Relaxed structures from a DFT study of O in place of N at the 180° domain wall on (21-30) in wurtzite AlN

They can include metastable forms and reference structures, such as a clean host or a free molecule. Learned potentials proposed many of the starting structures, and made any amorphous part.

The defect with the wall at one place (Al108N107O, charge +1), relaxed in r2SCAN+rVV10:
216
Lattice="9.8285 0 0 0 8.3758 0 -0.0001 2.9919 28.0527" pbc="T T T"
N 2.589 0.243 0.374
N 7.504 0.243 0.374
Al 4.514 0.256 0.389
Al 9.428 0.256 0.389
N 0.132 2.027 0.721
Al 2.057 2.012 0.731
N 5.046 2.027 0.722
Al 6.971 2.012 0.732
N 2.586 5.635 1.415
Al 4.515 5.639 1.431
N 7.501 5.635 1.416
Al 9.429 5.639 1.431
N 0.145 7.425 1.744
Al 2.04 7.418 1.741
N 5.06 7.425 1.744
Al 6.954 7.418 1.741
N 2.6 2.64 2.434
Al 4.498 2.64 2.436
N 7.515 2.64 2.435
Al 9.412 2.639 2.435
N 0.144 4.429 2.781
Al 2.042 4.433 2.778
N 5.058 4.429 2.781
Al 6.957 4.433 2.778
N 2.598 8.023 3.468
Al 4.499 8.026 3.477
N 7.512 8.023 3.468
Al 9.414 8.025 3.477
N 0.141 1.443 3.817
Al 2.044 1.44 3.82
N 5.055 1.443 3.817
Al 6.958 1.44 3.82
N 2.598 5.029 4.506
Al 4.5 5.029 4.512
N 7.513 5.029 4.506
Al 9.415 5.029 4.512
N 0.141 6.824 4.851
Al 2.045 6.824 4.851
N 5.055 6.825 4.851
Al 6.959 6.824 4.851
N 2.598 2.039 5.545
Al 4.502 2.039 5.547
N 7.512 2.039 5.545
Al 9.416 2.039 5.547
N 0.141 3.834 5.891
Al 2.043 3.834 5.886
N 5.055 3.835 5.891
Al 6.957 3.834 5.886
N 2.598 7.42 6.58
Al 4.501 7.424 6.578
N 7.512 7.42 6.58
Al 9.415 7.423 6.578
N 0.14 0.841 6.929
Al 2.042 0.838 6.921
N 5.055 0.841 6.929
Al 6.956 0.838 6.92
N 2.601 4.434 7.616
Al 4.499 4.431 7.619
N 7.515 4.434 7.616
Al 9.414 4.431 7.619
N 0.143 6.224 7.962
Al 2.041 6.224 7.962
N 5.057 6.224 7.962
Al 6.955 6.224 7.962
N 2.602 1.438 8.654
Al 4.497 1.446 8.657
N 7.517 1.438 8.653
Al 9.412 1.445 8.657
N 0.129 3.228 8.981
Al 2.058 3.224 8.967
N 5.043 3.228 8.981
Al 6.972 3.224 8.966
N 2.588 6.836 9.675
N 7.503 6.836 9.675
Al 4.514 6.851 9.666
Al 9.428 6.851 9.666
N 0.132 8.62 10.024
Al 2.057 8.607 10.009
N 5.046 8.62 10.023
Al 6.971 8.607 10.008
Al 0.232 3.846 10.779
N 2.156 3.833 10.782
Al 5.147 3.846 10.779
N 7.071 3.833 10.781
Al 2.69 5.603 11.121
N 4.615 5.617 11.128
Al 7.604 5.603 11.12
N 9.529 5.616 11.128
Al 0.232 9.229 11.821
N 2.159 9.225 11.825
Al 5.146 9.229 11.821
N 7.075 9.225 11.823
Al 2.708 2.632 12.131
Al 7.622 2.632 12.13
N 4.602 2.639 12.151
N 9.516 2.639 12.152
Al 0.251 6.229 12.824
N 2.148 6.23 12.841
Al 5.164 6.23 12.825
N 7.062 6.23 12.84
Al 2.707 8.023 13.17
N 4.605 8.02 13.189
Al 7.619 8.023 13.168
N 9.518 8.018 13.191
Al 0.251 3.239 13.866
N 2.151 3.237 13.876
Al 5.164 3.24 13.867
N 7.066 3.237 13.875
Al 2.708 5.029 14.208
N 4.609 5.033 14.222
Al 7.619 5.03 14.207
N 9.522 5.033 14.224
Al 0.251 8.623 14.899
N 2.151 8.619 14.919
Al 5.164 8.622 14.902
N 7.067 8.619 14.915
Al 2.707 2.041 15.245
Al 7.618 2.04 15.243
N 4.61 2.04 15.258
N 9.523 2.039 15.261
Al 0.256 5.627 15.929
N 2.155 5.63 15.949
Al 5.163 5.629 15.936
N 7.067 5.63 15.948
Al 2.711 7.421 16.282
N 4.613 7.426 16.299
Al 7.617 7.421 16.275
N 9.522 7.418 16.306
Al 0.253 2.639 16.969
N 2.152 2.64 16.989
Al 5.164 2.637 16.973
N 7.07 2.64 16.985
Al 2.713 4.436 17.318
N 4.614 4.434 17.333
Al 7.616 4.433 17.312
N 9.523 4.443 17.334
N 2.137 8.014 18.033
Al 5.172 8.027 18.008
N 7.091 8.021 18.024
Al 0.263 8.067 17.965
Al 2.713 9.824 18.364
N 4.615 9.813 18.362
Al 7.617 9.828 18.363
N 9.524 9.812 18.372
Al 0.264 4.971 19.04
Al 5.172 5.025 19.05
N 7.091 5.04 19.054
N 2.138 5.052 19.057
Al 2.737 6.83 19.399
N 4.634 6.827 19.398
Al 7.543 6.829 19.398
O 9.502 6.827 19.398
Al 0.258 10.42 20.093
N 2.156 10.424 20.088
Al 5.165 10.416 20.09
N 7.07 10.42 20.088
Al 2.715 3.84 20.442
N 4.615 3.838 20.428
Al 7.616 3.834 20.445
N 9.523 3.848 20.432
N 2.137 7.422 21.106
Al 5.171 7.428 21.135
N 7.09 7.424 21.117
Al 0.264 7.448 21.191
Al 2.713 9.227 21.474
N 4.614 9.216 21.466
Al 7.616 9.23 21.477
N 9.522 9.217 21.456
Al 0.257 4.429 22.173
N 2.155 4.434 22.157
Al 5.164 4.432 22.168
N 7.068 4.434 22.158
Al 2.712 6.224 22.514
N 4.613 6.232 22.498
Al 7.616 6.222 22.519
N 9.522 6.226 22.489
Al 0.251 9.821 23.213
N 2.152 9.816 23.19
Al 5.163 9.818 23.209
N 7.068 9.817 23.193
Al 2.71 3.236 23.548
N 4.61 3.237 23.537
Al 7.619 3.236 23.55
N 9.523 3.237 23.534
Al 0.25 6.826 24.246
N 2.151 6.823 24.223
Al 5.163 6.827 24.242
N 7.067 6.823 24.227
Al 2.709 8.617 24.583
N 4.609 8.619 24.575
Al 7.621 8.617 24.584
N 9.523 8.618 24.571
Al 0.25 3.832 25.282
N 2.148 3.836 25.262
Al 5.163 3.833 25.282
N 7.062 3.836 25.263
Al 2.708 5.625 25.624
N 4.605 5.626 25.608
Al 7.62 5.625 25.626
N 9.519 5.625 25.606
Al 0.251 9.224 26.32
N 2.145 9.216 26.298
Al 5.165 9.224 26.32
N 7.06 9.216 26.299
Al 2.69 11.002 26.629
N 4.618 11.006 26.627
Al 7.603 11.002 26.63
N 9.531 11.006 26.626
N 2.157 6.239 27.32
N 7.072 6.239 27.322
Al 0.233 6.253 27.329
Al 5.147 6.253 27.329
Al 2.69 8.009 27.671
N 4.614 8.022 27.669
Al 7.604 8.009 27.672
N 9.528 8.022 27.668

The defect with the wall at one place (Al108N107O, charge +1), relaxed in r2SCAN+rVV10:
216
Lattice="9.8285 0 0 0 8.3758 0 -0.0001 2.9919 28.0527" pbc="T T T"
N 2.599 0.243 0.383
N 7.514 0.243 0.384
Al 4.523 0.256 0.381
Al 9.438 0.255 0.381
N 0.141 2.026 0.731
Al 2.066 2.012 0.723
N 5.055 2.026 0.731
Al 6.98 2.012 0.724
N 2.595 5.635 1.425
Al 4.524 5.639 1.424
N 7.51 5.634 1.427
Al 9.438 5.639 1.424
Al 2.048 7.417 1.732
Al 6.962 7.417 1.733
N 0.153 7.424 1.754
N 5.067 7.425 1.753
N 2.607 2.64 2.443
Al 4.505 2.64 2.427
N 7.522 2.64 2.444
Al 9.419 2.639 2.426
N 0.151 4.428 2.793
Al 2.05 4.432 2.77
N 5.064 4.43 2.792
Al 6.962 4.432 2.772
N 2.602 8.022 3.478
Al 4.504 8.025 3.469
N 7.518 8.022 3.479
Al 9.418 8.025 3.468
N 0.146 1.442 3.826
Al 2.05 1.439 3.809
N 5.059 1.443 3.825
Al 6.96 1.439 3.81
N 2.601 5.029 4.517
Al 4.504 5.032 4.505
N 7.518 5.028 4.521
Al 9.417 5.032 4.5
Al 2.05 6.826 4.845
Al 6.961 6.827 4.847
N 0.145 6.825 4.863
N 5.058 6.826 4.86
Al 4.505 2.039 5.538
Al 9.412 2.037 5.531
N 2.601 2.04 5.55
N 7.513 2.04 5.552
N 0.146 3.827 5.908
Al 2.051 3.831 5.877
N 5.055 3.836 5.902
Al 6.956 3.831 5.884
N 2.597 7.425 6.588
Al 4.503 7.423 6.575
N 7.516 7.426 6.591
Al 9.415 7.425 6.572
Al 2.051 0.843 6.914
N 5.053 0.844 6.936
Al 6.955 0.846 6.92
N 0.145 0.853 6.937
N 2.576 4.431 7.626
Al 4.495 4.437 7.611
N 7.53 4.424 7.635
Al 9.404 4.476 7.567
N 0.143 6.222 7.974
Al 2.05 6.238 7.965
N 5.052 6.222 7.964
Al 6.954 6.233 7.966
Al 9.404 1.381 8.642
N 2.576 1.45 8.656
Al 4.495 1.435 8.652
N 7.529 1.461 8.659
O 0.165 3.237 9
Al 2.124 3.238 9.001
N 5.034 3.236 9
Al 6.93 3.239 9.001
N 2.597 6.83 9.69
Al 4.502 6.825 9.692
N 7.511 6.833 9.69
Al 9.409 6.83 9.695
N 0.144 8.632 10.034
Al 2.051 8.62 10.047
N 5.052 8.624 10.03
Al 6.952 8.626 10.044
N 2.577 3.834 10.719
Al 4.496 3.837 10.738
N 7.529 3.832 10.708
Al 9.403 3.858 10.793
N 0.145 5.627 11.059
Al 2.051 5.64 11.079
N 5.053 5.625 11.068
Al 6.954 5.636 11.076
N 2.6 9.219 11.76
Al 4.504 9.217 11.77
N 7.512 9.22 11.759
Al 9.41 9.214 11.776
N 0.146 2.636 12.091
Al 2.051 2.631 12.122
N 5.054 2.641 12.1
Al 6.956 2.634 12.116
N 2.6 6.226 12.795
Al 4.505 6.227 12.811
N 7.516 6.225 12.792
Al 9.417 6.23 12.815
N 0.146 8.022 13.137
N 5.058 8.022 13.139
Al 2.049 8.022 13.152
Al 6.958 8.021 13.151
N 2.601 3.233 13.829
Al 4.505 3.237 13.844
N 7.518 3.232 13.825
Al 9.418 3.236 13.849
N 0.145 5.027 14.174
Al 2.048 5.027 14.187
N 5.059 5.029 14.178
Al 6.96 5.026 14.185
N 2.607 8.621 14.866
Al 4.505 8.618 14.884
N 7.521 8.621 14.864
Al 9.419 8.617 14.885
N 0.15 2.034 15.208
Al 2.049 2.035 15.229
N 5.064 2.036 15.211
Al 6.961 2.035 15.227
N 2.61 5.625 15.902
Al 4.504 5.633 15.923
N 7.524 5.625 15.9
Al 9.418 5.633 15.923
N 0.138 7.415 16.229
Al 2.067 7.412 16.232
N 5.052 7.416 16.23
Al 6.98 7.412 16.232
N 2.598 2.648 16.924
N 7.513 2.648 16.922
Al 4.523 2.662 16.932
Al 9.437 2.662 16.931
N 0.142 4.431 17.27
Al 2.066 4.419 17.274
N 5.056 4.431 17.271
Al 6.98 4.419 17.273
Al 0.242 8.033 18.044
N 2.167 8.02 18.029
Al 5.157 8.033 18.044
N 7.081 8.02 18.029
Al 2.7 9.789 18.387
N 4.625 9.804 18.377
Al 7.614 9.789 18.386
N 9.539 9.804 18.376
Al 0.241 5.04 19.086
N 2.17 5.036 19.071
Al 5.156 5.04 19.086
N 7.085 5.036 19.07
Al 2.716 6.819 19.396
N 4.611 6.826 19.399
Al 7.631 6.819 19.396
N 9.526 6.826 19.399
Al 0.259 10.416 20.091
N 2.156 10.417 20.09
Al 5.173 10.416 20.091
N 7.071 10.417 20.089
Al 2.714 3.834 20.433
N 4.613 3.83 20.436
Al 7.629 3.834 20.433
N 9.527 3.83 20.436
Al 0.258 7.427 21.132
N 2.159 7.424 21.124
Al 5.172 7.427 21.133
N 7.074 7.424 21.124
Al 2.713 9.217 21.475
N 4.616 9.22 21.472
Al 7.627 9.217 21.475
N 9.53 9.22 21.472
Al 0.257 4.43 22.167
N 2.158 4.43 22.161
Al 5.171 4.431 22.167
N 7.073 4.43 22.161
Al 2.712 6.225 22.506
N 4.616 6.226 22.507
Al 7.626 6.225 22.506
N 9.53 6.226 22.507
Al 0.255 9.816 23.202
N 2.159 9.816 23.201
Al 5.169 9.816 23.202
N 7.073 9.816 23.201
Al 2.714 3.235 23.541
N 4.616 3.236 23.546
Al 7.628 3.235 23.541
N 9.53 3.236 23.546
Al 0.256 6.825 24.233
N 2.159 6.822 24.235
Al 5.17 6.825 24.233
N 7.073 6.822 24.235
Al 2.715 8.615 24.576
N 4.616 8.618 24.584
Al 7.629 8.615 24.576
N 9.531 8.618 24.584
Al 0.257 3.832 25.275
N 2.156 3.835 25.271
Al 5.172 3.832 25.275
N 7.07 3.835 25.271
Al 2.716 5.625 25.617
N 4.613 5.625 25.618
Al 7.63 5.625 25.617
N 9.527 5.625 25.618
Al 0.259 9.223 26.312
N 2.154 9.215 26.308
Al 5.174 9.223 26.312
N 7.069 9.215 26.309
Al 2.699 11.001 26.622
N 4.627 11.006 26.637
Al 7.613 11.002 26.622
N 9.541 11.005 26.637
N 2.167 6.238 27.33
N 7.082 6.238 27.331
Al 0.242 6.252 27.321
Al 5.157 6.253 27.321
Al 2.7 8.008 27.663
N 4.624 8.022 27.679
Al 7.613 8.008 27.664
N 9.538 8.021 27.679

The defect with the wall at one place (Al108N107O, charge +1), relaxed in r2SCAN+rVV10:
216
Lattice="9.8285 0 0 0 8.3758 0 -0.0001 2.9919 28.0527" pbc="T T T"
N 2.59 0.242 0.378
N 7.505 0.242 0.378
Al 4.515 0.255 0.384
Al 9.429 0.255 0.384
N 0.133 2.026 0.725
Al 2.058 2.012 0.727
N 5.047 2.026 0.725
Al 6.972 2.012 0.727
N 2.588 5.634 1.419
Al 4.516 5.638 1.426
N 7.502 5.634 1.419
Al 9.431 5.638 1.426
N 0.146 7.424 1.748
Al 2.041 7.417 1.736
N 5.06 7.424 1.748
Al 6.955 7.417 1.736
N 2.601 2.639 2.438
Al 4.499 2.639 2.431
N 7.516 2.639 2.438
Al 9.413 2.638 2.431
N 0.145 4.429 2.784
Al 2.043 4.432 2.773
N 5.059 4.429 2.784
Al 6.957 4.432 2.773
N 2.598 8.022 3.473
Al 4.5 8.025 3.472
N 7.513 8.022 3.472
Al 9.415 8.025 3.472
N 0.142 1.442 3.821
Al 2.045 1.439 3.815
N 5.056 1.442 3.821
Al 6.959 1.439 3.814
N 2.599 5.028 4.51
Al 4.501 5.029 4.506
N 7.513 5.028 4.509
Al 9.415 5.028 4.507
Al 2.046 6.823 4.846
Al 6.96 6.823 4.846
N 0.142 6.823 4.856
N 5.056 6.824 4.855
N 2.599 2.038 5.549
Al 4.502 2.039 5.542
N 7.513 2.038 5.549
Al 9.417 2.038 5.542
N 0.142 3.834 5.895
Al 2.044 3.834 5.88
N 5.056 3.834 5.894
Al 6.958 3.833 5.88
N 2.598 7.419 6.585
Al 4.501 7.423 6.573
N 7.513 7.419 6.584
Al 9.416 7.423 6.573
N 0.141 0.84 6.933
Al 2.043 0.837 6.916
N 5.055 0.84 6.932
Al 6.956 0.837 6.915
N 2.601 4.434 7.619
Al 4.5 4.43 7.614
N 7.516 4.434 7.619
Al 9.414 4.429 7.614
N 0.144 6.222 7.969
Al 2.042 6.223 7.96
N 5.057 6.223 7.966
Al 6.954 6.223 7.956
N 2.602 1.437 8.657
Al 4.498 1.445 8.652
N 7.517 1.438 8.655
Al 9.411 1.445 8.651
N 0.131 3.228 8.985
Al 2.061 3.223 8.96
N 5.042 3.228 8.984
Al 6.97 3.223 8.959
N 2.587 6.835 9.684
N 7.504 6.835 9.679
Al 4.514 6.853 9.663
Al 9.425 6.854 9.659
N 0.131 8.62 10.03
Al 2.059 8.609 10.008
N 5.047 8.621 10.025
Al 6.971 8.608 10.004
Al 0.24 3.844 10.77
N 2.159 3.834 10.783
Al 5.147 3.845 10.776
N 7.072 3.833 10.78
Al 2.698 5.6 11.12
N 4.62 5.618 11.133
Al 7.597 5.6 11.113
N 9.524 5.609 11.141
Al 0.233 9.231 11.818
N 2.157 9.229 11.829
Al 5.148 9.228 11.82
N 7.08 9.227 11.823
Al 2.713 2.635 12.13
Al 7.618 2.633 12.124
N 4.606 2.64 12.154
N 9.516 2.65 12.156
Al 5.172 6.235 12.824
N 7.085 6.229 12.844
Al 0.265 6.276 12.777
N 2.134 6.223 12.852
Al 2.713 8.031 13.179
N 4.609 8.016 13.183
Al 7.616 8.035 13.178
N 9.519 8.015 13.193
Al 0.263 3.182 13.862
Al 5.172 3.233 13.872
N 7.09 3.246 13.872
N 2.137 3.259 13.875
Al 2.736 5.035 14.219
N 4.632 5.034 14.217
Al 7.542 5.034 14.218
O 9.501 5.034 14.217
Al 0.259 8.625 14.915
N 2.155 8.628 14.907
Al 5.164 8.621 14.911
N 7.069 8.624 14.908
N 4.614 2.043 15.246
Al 2.713 2.046 15.259
Al 7.615 2.04 15.263
N 9.523 2.053 15.25
N 2.137 5.628 15.925
N 7.09 5.63 15.936
Al 5.171 5.633 15.954
Al 0.263 5.653 16.01
Al 2.712 7.433 16.293
N 4.613 7.421 16.286
Al 7.615 7.436 16.296
N 9.522 7.422 16.276
Al 0.257 2.634 16.993
N 2.155 2.64 16.977
Al 5.164 2.638 16.987
N 7.067 2.639 16.977
Al 2.712 4.43 17.333
N 4.613 4.437 17.318
Al 7.616 4.427 17.338
N 9.522 4.432 17.308
Al 0.251 8.026 18.03
N 2.151 8.02 18.008
Al 5.164 8.023 18.026
N 7.068 8.022 18.012
Al 2.709 9.816 18.37
N 4.61 9.817 18.356
Al 7.618 9.817 18.372
N 9.522 9.817 18.354
N 2.15 5.031 19.042
N 7.067 5.031 19.046
Al 0.25 5.031 19.066
Al 5.163 5.032 19.062
Al 2.707 6.826 19.405
N 4.609 6.826 19.393
Al 7.619 6.826 19.407
N 9.523 6.824 19.39
Al 0.249 10.414 20.098
N 2.151 10.414 20.083
Al 5.162 10.415 20.097
N 7.065 10.414 20.085
Al 2.706 3.833 20.439
N 4.608 3.834 20.428
Al 7.618 3.832 20.442
N 9.521 3.833 20.426
Al 0.248 7.423 21.133
N 2.15 7.423 21.119
Al 5.162 7.424 21.133
N 7.065 7.423 21.121
Al 2.705 9.217 21.477
N 4.607 9.218 21.467
Al 7.618 9.217 21.478
N 9.521 9.217 21.466
Al 0.247 4.431 22.167
N 2.149 4.431 22.154
Al 5.161 4.432 22.168
N 7.064 4.431 22.156
Al 2.704 6.225 22.511
N 4.607 6.226 22.503
Al 7.618 6.225 22.512
N 9.521 6.225 22.502
Al 0.246 9.816 23.205
N 2.149 9.816 23.195
Al 5.16 9.816 23.205
N 7.064 9.816 23.195
Al 2.705 3.235 23.544
N 4.606 3.236 23.54
Al 7.619 3.235 23.545
N 9.521 3.236 23.539
Al 0.247 6.825 24.237
N 2.149 6.822 24.23
Al 5.161 6.825 24.237
N 7.064 6.822 24.231
Al 2.705 8.615 24.579
N 4.607 8.618 24.578
Al 7.619 8.615 24.579
N 9.521 8.618 24.578
Al 0.248 3.832 25.277
N 2.146 3.835 25.265
Al 5.162 3.832 25.277
N 7.061 3.835 25.265
Al 2.706 5.625 25.621
N 4.604 5.625 25.613
Al 7.62 5.625 25.621
N 9.518 5.625 25.612
Al 0.25 9.223 26.315
N 2.145 9.215 26.303
Al 5.164 9.223 26.315
N 7.059 9.215 26.303
Al 2.689 11.001 26.625
N 4.617 11.005 26.631
Al 7.603 11.001 26.625
N 9.531 11.005 26.63
N 2.158 6.238 27.325
N 7.072 6.238 27.325
Al 0.233 6.252 27.324
Al 5.147 6.252 27.325
Al 2.69 8.008 27.667
N 4.614 8.021 27.672
Al 7.604 8.008 27.667
N 9.529 8.021 27.672

The defect with the wall at one place (Al108N107O, charge +1), relaxed in r2SCAN+rVV10:
216
Lattice="9.8285 0 0 0 8.3758 0 -0.0001 2.9919 28.0527" pbc="T T T"
N 2.591 0.243 0.378
N 7.505 0.242 0.378
Al 4.515 0.255 0.384
Al 9.43 0.255 0.384
N 0.133 2.026 0.725
Al 2.058 2.012 0.727
N 5.048 2.026 0.725
Al 6.973 2.012 0.726
N 2.589 5.634 1.42
Al 4.517 5.638 1.426
N 7.503 5.634 1.419
Al 9.431 5.638 1.426
N 0.147 7.424 1.748
Al 2.042 7.417 1.736
N 5.061 7.424 1.748
Al 6.956 7.417 1.736
N 2.602 2.639 2.438
Al 4.5 2.639 2.43
N 7.516 2.639 2.437
Al 9.414 2.639 2.43
N 0.146 4.429 2.784
Al 2.044 4.432 2.774
N 5.06 4.429 2.785
Al 6.958 4.432 2.773
N 2.599 8.022 3.473
Al 4.501 8.025 3.472
N 7.514 8.022 3.472
Al 9.416 8.024 3.472
N 0.143 1.442 3.819
Al 2.045 1.439 3.814
N 5.057 1.442 3.819
Al 6.959 1.439 3.813
N 2.6 5.028 4.511
Al 4.502 5.029 4.507
N 7.514 5.028 4.51
Al 9.416 5.029 4.506
Al 2.047 6.824 4.847
Al 6.961 6.824 4.845
N 0.143 6.824 4.856
N 5.057 6.824 4.856
N 2.6 2.038 5.547
Al 4.503 2.038 5.539
N 7.515 2.038 5.546
Al 9.417 2.038 5.539
N 0.143 3.832 5.893
Al 2.046 3.832 5.883
N 5.057 3.833 5.893
Al 6.96 3.832 5.882
N 2.599 7.422 6.587
Al 4.503 7.423 6.577
N 7.514 7.422 6.584
Al 9.418 7.423 6.576
N 0.143 0.842 6.93
Al 2.045 0.841 6.916
N 5.057 0.842 6.93
Al 6.958 0.841 6.914
N 2.599 4.429 7.622
Al 4.501 4.432 7.609
N 7.514 4.429 7.62
Al 9.416 4.431 7.607
Al 6.956 6.222 7.948
N 0.143 6.224 7.971
Al 2.045 6.222 7.953
N 5.055 6.225 7.97
Al 4.5 1.438 8.649
Al 9.415 1.438 8.648
N 2.602 1.442 8.657
N 7.517 1.442 8.653
N 0.146 3.231 9.002
Al 2.045 3.232 8.993
N 5.058 3.232 9.002
Al 6.954 3.23 8.988
N 2.601 6.821 9.7
Al 4.499 6.83 9.69
N 7.519 6.824 9.69
Al 9.41 6.834 9.683
N 0.129 8.614 10.024
Al 2.061 8.61 10.002
N 5.043 8.613 10.02
Al 6.971 8.61 9.996
N 2.591 3.845 10.716
N 7.504 3.842 10.709
Al 4.519 3.86 10.7
Al 9.424 3.857 10.689
Al 2.06 5.61 11.044
Al 6.976 5.614 11.031
N 0.124 5.624 11.069
N 5.054 5.63 11.065
Al 0.233 9.234 11.81
N 2.154 9.221 11.825
Al 5.147 9.229 11.812
N 7.074 9.219 11.817
Al 7.597 2.613 12.149
Al 2.697 2.615 12.158
N 4.62 2.626 12.169
N 9.525 2.636 12.17
Al 0.233 6.28 12.819
N 2.131 6.229 12.876
Al 5.161 6.241 12.853
N 7.111 6.229 12.855
Al 2.711 8.021 13.176
N 4.606 8.017 13.182
Al 7.618 8.03 13.175
N 9.514 8.025 13.195
Al 0.264 3.178 13.857
Al 5.171 3.232 13.866
N 7.084 3.248 13.875
N 2.133 3.26 13.877
Al 2.734 5.038 14.213
N 4.628 5.031 14.217
Al 7.544 5.034 14.215
O 9.497 5.032 14.216
Al 0.258 8.631 14.916
N 2.154 8.631 14.907
Al 5.163 8.624 14.911
N 7.067 8.626 14.905
N 4.613 2.046 15.248
Al 2.713 2.045 15.263
Al 7.614 2.039 15.266
N 9.521 2.056 15.253
N 2.137 5.626 15.927
N 7.088 5.628 15.936
Al 5.17 5.632 15.956
Al 0.266 5.654 16.017
Al 2.711 7.433 16.291
N 4.613 7.421 16.284
Al 7.614 7.435 16.294
N 9.521 7.423 16.274
Al 0.256 2.635 16.994
N 2.154 2.64 16.978
Al 5.163 2.638 16.988
N 7.067 2.639 16.979
Al 2.712 4.43 17.334
N 4.612 4.437 17.319
Al 7.615 4.428 17.339
N 9.521 4.432 17.31
Al 0.251 8.027 18.03
N 2.151 8.02 18.008
Al 5.163 8.023 18.026
N 7.067 8.022 18.01
Al 2.708 9.816 18.371
N 4.61 9.817 18.357
Al 7.617 9.817 18.372
N 9.522 9.817 18.355
N 2.15 5.031 19.044
N 7.066 5.031 19.047
Al 0.25 5.031 19.068
Al 5.163 5.032 19.063
Al 2.707 6.826 19.405
N 4.608 6.826 19.393
Al 7.618 6.826 19.406
N 9.522 6.825 19.39
Al 0.248 10.414 20.099
N 2.15 10.414 20.084
Al 5.162 10.415 20.098
N 7.065 10.414 20.085
Al 2.705 3.832 20.44
N 4.607 3.834 20.428
Al 7.617 3.832 20.442
N 9.521 3.833 20.427
Al 0.247 7.424 21.133
N 2.15 7.423 21.119
Al 5.161 7.424 21.133
N 7.065 7.423 21.12
Al 2.704 9.217 21.477
N 4.607 9.218 21.467
Al 7.618 9.217 21.478
N 9.521 9.217 21.466
Al 0.247 4.431 22.168
N 2.149 4.431 22.155
Al 5.16 4.432 22.168
N 7.064 4.431 22.157
Al 2.704 6.225 22.512
N 4.606 6.226 22.503
Al 7.618 6.225 22.512
N 9.521 6.225 22.502
Al 0.246 9.816 23.205
N 2.149 9.816 23.195
Al 5.16 9.816 23.206
N 7.064 9.816 23.196
Al 2.704 3.235 23.544
N 4.606 3.236 23.54
Al 7.619 3.235 23.545
N 9.521 3.236 23.539
Al 0.247 6.825 24.237
N 2.149 6.822 24.23
Al 5.161 6.825 24.237
N 7.063 6.822 24.231
Al 2.705 8.615 24.579
N 4.607 8.618 24.578
Al 7.619 8.615 24.58
N 9.521 8.618 24.578
Al 0.248 3.832 25.277
N 2.146 3.835 25.265
Al 5.162 3.832 25.277
N 7.061 3.835 25.266
Al 2.706 5.625 25.621
N 4.604 5.625 25.612
Al 7.62 5.625 25.621
N 9.518 5.625 25.612
Al 0.25 9.223 26.315
N 2.145 9.216 26.303
Al 5.164 9.223 26.316
N 7.059 9.216 26.303
Al 2.689 11.002 26.625
N 4.617 11.005 26.631
Al 7.603 11.002 26.625
N 9.532 11.005 26.63
N 2.158 6.238 27.325
N 7.072 6.238 27.325
Al 0.233 6.252 27.324
Al 5.148 6.252 27.324
Al 2.69 8.009 27.667
N 4.615 8.021 27.672
Al 7.605 8.009 27.667
N 9.529 8.021 27.672
